Relaxed structures: P-3m1 MgCl2(0001) on P-6m2 GaSe(0001)

1 cell of MgCl2(0001) on 1 of GaSe(0001), with [2-1-10] along [11-20]; the film is strained by +4.0% and +4.0% in the plane and −2.5% along its normal. The learned potential PET-MAD placed the film on the substrate, for up to three pairs of terminations. DFT then relaxed up to 6 Å on each side of the interface, with the rest of the substrate held and the rest of the film rigid, and the same atoms of each slab alone.

The interface (8 Cl, 8 Ga, 4 Mg and 8 Se atoms), relaxed in r2SCAN+rVV10:
28
Lattice="3.7598 0 0 -1.8799 3.2561 0 0 0 64.8" pbc="T T F"
Se 1.879 1.089 6.547
Ga 3.757 0.003 7.709
Ga 0.001 0 10.15
Se 1.88 1.085 11.31
Se 0 0 14.577
Ga 0 2.171 15.735
Ga 0 2.171 18.166
Se 0 0 19.323
Se 1.88 1.085 22.59
Ga 0 0 23.748
Ga 0 0 26.18
Se 1.88 1.085 27.338
Se 0 0 30.605
Ga 0 2.171 31.76
Ga 0.003 2.167 34.191
Se -1.877 3.252 35.345
Cl 0.015 2.142 38.536
Mg 1.895 3.227 39.849
Cl 1.896 1.055 41.168
Cl -1.849 3.208 44.221
Mg 1.911 1.037 45.532
Cl 0.031 2.123 46.844
Cl -1.849 3.208 49.919
Mg 1.911 1.037 51.23
Cl 0.031 2.123 52.542
Cl 1.904 3.204 55.62
Mg 1.901 1.032 56.932
Cl 0.025 2.12 58.254

The strained slab of P-3m1 MgCl2(0001) alone (8 Cl and 4 Mg atoms), relaxed in r2SCAN+rVV10:
12
Lattice="3.7598 0 0 -1.8799 3.2561 0 0 0 33.6" pbc="T T F"
Cl 0.029 2.119 6.922
Mg 1.907 3.205 8.243
Cl 1.909 1.033 9.555
Cl -1.844 3.203 12.645
Mg 1.915 1.032 13.956
Cl 0.035 2.118 15.268
Cl -1.844 3.203 18.342
Mg 1.915 1.032 19.654
Cl 0.035 2.118 20.966
Cl 1.908 3.199 24.044
Mg 1.905 1.027 25.355
Cl 0.029 2.115 26.678

The interface (8 Cl, 8 Ga, 4 Mg and 8 Se atoms), relaxed in r2SCAN+rVV10:
28
Lattice="3.7598 0 0 -1.8799 3.2561 0 0 0 64.8" pbc="T T F"
Se -0.001 0.003 6.553
Ga -0.002 2.173 7.715
Ga 0.001 2.171 10.155
Se 0 0 11.316
Se 1.88 1.085 14.583
Ga 0 0 15.742
Ga 0 0 18.173
Se 1.88 1.085 19.332
Se 0 0 22.598
Ga 0 2.171 23.756
Ga 0 2.171 26.187
Se 0 0 27.345
Se 1.88 1.085 30.611
Ga 3.759 0 31.766
Ga 1.878 3.252 34.197
Se 1.878 1.081 35.351
Cl 1.854 3.241 38.536
Mg 1.853 1.07 39.848
Cl -0.027 2.155 41.166
Cl 1.839 1.059 44.217
Mg -0.041 2.144 45.528
Cl 1.838 3.23 46.84
Cl 1.839 1.059 49.915
Mg -0.041 2.144 51.226
Cl 1.838 3.23 52.538
Cl 1.832 1.054 55.616
Mg -0.051 2.139 56.928
Cl 1.833 3.227 58.25
